Relaxed point defects in Ti4Ge3Si (P21/m)

Each is one defect in a periodic cell, named by the atoms that it adds and removes. Nearby atoms may have rearranged, and its site needn't be the most stable one. Unless it was free, the lattice is the bulk crystal's, which may come from another functional.

One interstitial F atom (FGe24Si8Ti32), relaxed in r2SCAN with the lattice free:
65
Lattice="5.1031 7.4175 0.0072 0 14.8349 0 -10.2086 -22.2524 13.3394" pbc="T T T"
Ge 4.315 8.325 0.332
Ge 4.315 19.489 0.332
Ge 4.289 12.055 0.358
Ge 4.289 15.759 0.358
Ti 1.89 4.661 1.182
Ti 1.89 8.318 1.182
Ti 1.9 12.002 1.241
Ti 1.9 15.812 1.241
Ti -0.662 -0.928 2.225
Ti -0.666 2.765 2.2
Ti -0.672 6.49 2.216
Ti -0.666 10.214 2.2
Ge 1.787 2.81 3.037
Ge 1.785 6.49 3.03
Ge 1.787 10.17 3.037
Ge 1.801 13.907 3.041
Si -1.781 -2.777 3.642
Si -1.781 0.921 3.642
Si -1.781 4.623 3.644
Si -1.781 8.357 3.644
Ti 0.64 0.93 4.484
Ti 0.634 4.641 4.496
Ti 0.634 8.338 4.496
Ti 0.64 12.049 4.484
Ti -1.845 -4.63 5.428
Ti -1.848 -0.928 5.425
Ti -1.845 2.774 5.428
Ti -1.849 6.49 5.417
Ge -4.274 -8.345 6.317
Ge -4.275 -4.635 6.322
Ge -4.277 -0.928 6.329
Ge -4.275 2.779 6.322
Ge -0.833 -2.78 6.992
Ge -0.833 0.924 6.992
Ge -0.839 4.636 6.985
Ge -0.839 8.343 6.985
Ti -3.27 -6.489 7.883
Ti -3.26 -2.781 7.893
Ti -3.26 0.926 7.893
Ti -3.27 4.633 7.883
Ti -5.734 -12.06 8.822
Ti -5.711 -8.345 8.835
Ti -5.734 -4.63 8.822
Ti -5.745 -0.928 8.804
Si -3.138 -0.928 9.648
Si -3.304 -8.345 9.689
Si -3.345 -4.619 9.674
Si -3.345 2.763 9.674
Ge -6.98 -13.826 10.265
Ge -6.856 -10.226 10.304
Ge -6.856 -6.465 10.304
Ge -6.98 -2.865 10.265
F -5.356 -0.928 10.902
Ti -4.441 -10.206 11.138
Ti -4.441 -6.484 11.138
Ti -4.406 -2.838 11.15
Ti -4.406 0.982 11.15
Ti -6.985 -8.345 12.113
Ti -7.047 -15.763 12.183
Ti -6.979 -12.053 12.157
Ti -6.979 -4.638 12.157
Ge -9.39 -19.456 13.008
Ge -9.442 -15.763 12.992
Ge -9.39 -12.069 13.008
Ge -9.27 -8.345 13.19
